Relaxed crystal structures

Rb3AuO (Pm-3m), relaxed in PBE:
{"group": "Pm-3m", "cell": {"a": 5.61}, "sites": [["Rb", "3c", 0, 0.5, 0.5], ["Au", "1a", 0, 0, 0], ["O", "1b", 0.5, 0.5, 0.5]]}

Rb2AuSb (Cmcm), relaxed in PBE:
{"group": "Cmcm", "cell": {"a": 11.156, "b": 7.966, "c": 7.09}, "sites": [["Rb", "8g", 0.1685, 0.6731, 0.25], ["Au", "4a", 0, 0, 0], ["Sb", "4c", 0, 0.2528, 0.25]]}

Rb2PtSb2 (Cmcm), relaxed in PBE:
{"group": "Cmcm", "cell": {"a": 7.407, "b": 14.766, "c": 6.848}, "sites": [["Rb", "4c", 0, 0.8025, 0.25], ["Rb", "4c", 0, 0.4016, 0.25], ["Pt", "4a", 0, 0, 0], ["Sb", "8g", 0.1919, 0.1023, 0.25]]}

RbAgO (I4/mmm), relaxed in PBE:
{"group": "I4/mmm", "cell": {"a": 10.2, "c": 5.906}, "sites": [["Rb", "8j", 0.1857, 0.5, 0], ["Ag", "8h", 0.1441, 0.1441, 0], ["O", "8i", 0.2871, 0, 0]]}

RbCaBi (P4/nmm), relaxed in PBE:
{"group": "P4/nmm", "origin": 2, "cell": {"a": 5.483, "c": 8.747}, "sites": [["Rb", "2c", 0.25, 0.25, 0.6376], ["Ca", "2a", 0.75, 0.25, 0], ["Bi", "2c", 0.25, 0.25, 0.1996]]}

Rb2PdO2 (Immm), relaxed in PBE:
{"group": "Immm", "cell": {"a": 9.194, "b": 6.287, "c": 3.237}, "sites": [["Rb", "4f", 0.1771, 0.5, 0], ["Pd", "2a", 0, 0, 0], ["O", "4h", 0, 0.2111, 0.5]]}

Rb2HfSb2 (Ibam), relaxed in PBE:
{"group": "Ibam", "cell": {"a": 8.093, "b": 15.11, "c": 7.199}, "sites": [["Rb", "8j", 0.1573, 0.3503, 0], ["Hf", "4a", 0, 0, 0.25], ["Sb", "8j", 0.1889, 0.1022, 0]]}

Rb2NaAlSb2 (Ibam), relaxed in PBE:
{"group": "Ibam", "cell": {"a": 7.287, "b": 16.508, "c": 7.111}, "sites": [["Rb", "8j", 0.2344, 0.3294, 0], ["Al", "4a", 0, 0, 0.25], ["Na", "4b", 0.5, 0, 0.25], ["Sb", "8j", 0.204, 0.0929, 0]]}

Rb2LiAlSb2 (Ibam), relaxed in PBE:
{"group": "Ibam", "cell": {"a": 6.894, "b": 16.702, "c": 6.895}, "sites": [["Rb", "8j", 0.2332, 0.3302, 0], ["Al", "4a", 0, 0, 0.25], ["Li", "4b", 0.5, 0, 0.25], ["Sb", "8j", 0.226, 0.0896, 0]]}

Rb2LiAlSb2 (P-4m2), relaxed in PBE:
{"group": "P-4m2", "cell": {"a": 4.731, "c": 8.655}, "sites": [["Rb", "2g", 0, 0.5, 0.6555], ["Al", "1a", 0, 0, 0], ["Li", "1b", 0.5, 0.5, 0], ["Sb", "2g", 0, 0.5, 0.1817]]}
